Relaxed point defects in Ba2ZrNbO6 (R3)

Each is one defect in a periodic cell, named by the atoms that it adds and removes. Nearby atoms may have rearranged, and its site needn't be the most stable one. Unless it was free, the lattice is the bulk crystal's, which may come from another functional.

One Zr vacancy (Ba12Nb6O36Zr5), relaxed in r2SCAN:
59
Lattice="-3.006 -1.7355 -9.6414 -9.0181 -5.2066 0 9.0181 15.6197 0" pbc="T T T"
O -4.543 2.41 -8.56
O -7.536 -2.686 -8.468
O -2.812 0.066 -8.48
O -1.643 2.72 -8.529
O 0.15 5.206 -8.478
O -1.498 7.684 -8.538
O 3.148 10.454 -8.471
O -4.51 -2.501 -8.439
O 1.463 7.918 -8.449
Ba 0.061 10.427 -8.344
Ba -3.034 5.292 -8.21
Ba -6.019 -0.1 -8.139
Nb -3.027 1.762 -7.67
Nb 0.035 6.925 -7.46
Nb 3.025 12.138 -7.086
O -6.082 -1.824 -6.18
O -4.186 0.763 -6.166
O -1.55 1.204 -6.163
O -3.249 3.239 -6.197
O -1.355 5.97 -6.156
O -0.16 8.593 -6.152
O 1.627 11.228 -6.222
O 4.498 11.381 -6.183
O 1.541 6.229 -6.134
Ba 0.156 3.417 -5.81
Ba 2.996 8.814 -5.783
Ba 5.916 13.775 -5.772
Nb 0.009 6.936 -4.963
Nb -2.97 1.707 -4.875
Ba -6.016 -0.118 -3.857
Ba -3.098 5.302 -3.87
Ba 0.149 10.431 -3.913
O -2.798 0.185 -3.681
O -4.418 2.369 -3.709
O -1.727 2.677 -3.682
O 0.221 5.314 -3.685
O -1.498 7.555 -3.706
O 1.307 7.933 -3.698
O -7.492 -2.745 -3.505
O -4.621 -2.518 -3.414
O 3.159 10.494 -3.447
Nb -6.017 -3.464 -2.571
Zr 0.009 6.935 -2.226
Zr -2.999 1.795 -2.063
Ba 0.097 3.473 -1.574
Ba 2.957 8.763 -1.428
Ba 5.978 13.845 -1.324
O -6.159 -1.745 -1.187
O -4.448 0.708 -1.236
O -3.234 3.565 -1.238
O -1.469 5.961 -1.207
O 1.601 6.186 -1.205
O -0.142 8.732 -1.243
O 1.567 11.213 -1.216
O -1.407 1.071 -1.126
O 4.515 11.442 -1.148
Zr -5.953 -0.052 -0.036
Zr 0.034 10.385 -0.029
Zr 5.931 10.536 -0.034
